Relaxed point defects in Sr2RuO4 (I4/mmm)

Each is one defect in a periodic cell, named by the atoms that it adds and removes. Nearby atoms may have rearranged, and its site needn't be the most stable one. Unless it was free, the lattice is the bulk crystal's, which may come from another functional.

One O vacancy (O35Ru9Sr18, net moment 19.2 μB), relaxed in r2SCAN:
62
Lattice="-5.8351 -5.8351 -6.3461 -5.8351 5.8351 -6.3461 5.8351 5.8351 -6.3461" pbc="T T T"
O -7.762 3.899 -14.771
O -3.908 3.899 -14.771
O -3.884 7.78 -14.733
Sr -9.582 1.945 -14.592
Sr -5.835 1.945 -14.589
Sr -2.088 1.945 -14.592
Sr -1.935 5.791 -14.498
Ru -7.745 0.011 -12.692
Ru -3.925 0.011 -12.692
O -9.705 0.19 -12.692
O -1.965 0.19 -12.692
O -7.522 1.945 -12.692
O -4.149 1.945 -12.692
O -1.965 3.701 -12.692
Ru -7.745 3.879 -12.692
Ru -3.925 3.879 -12.692
O -5.835 4.117 -12.692
O -3.79 5.837 -12.692
Ru -3.878 7.78 -12.692
O -1.936 7.78 -12.692
Sr -1.935 5.791 -10.886
Sr -9.582 1.945 -10.792
Sr -5.835 1.945 -10.795
Sr -2.088 1.945 -10.792
O 0 0.199 -10.72
O 0 3.691 -10.72
O -3.884 7.78 -10.652
O 0 7.78 -10.669
O -7.762 -0.009 -10.613
O -3.908 -0.009 -10.613
O -7.762 3.899 -10.613
O -3.908 3.899 -10.613
O -5.835 1.945 -8.37
O -1.951 1.945 -8.386
O -1.927 5.826 -8.425
O 1.927 5.826 -8.425
O -5.835 -2.144 -8.318
Sr -3.901 -0.044 -8.152
Sr 0 0.042 -8.207
Sr 0 3.848 -8.207
Sr -3.901 3.934 -8.152
Sr 3.901 3.934 -8.152
Ru -5.835 -5.552 -6.346
Ru -5.835 -2.228 -6.346
O -3.87 -2.135 -6.346
O -5.835 -0.008 -6.346
O -2.045 0.002 -6.346
Ru -5.835 1.945 -6.346
O -3.899 1.945 -6.346
Ru -1.957 1.945 -6.346
O 0 1.945 -6.346
O -5.835 3.898 -6.346
O -2.045 3.888 -6.346
O 2.045 3.888 -6.346
O 0 5.608 -6.346
Sr -3.901 -0.044 -4.54
Sr 0 0.042 -4.486
Sr 0 3.848 -4.486
Sr -3.901 3.934 -4.54
Sr 3.901 3.934 -4.54
O -1.951 1.945 -4.306
O 0 0.199 -1.972
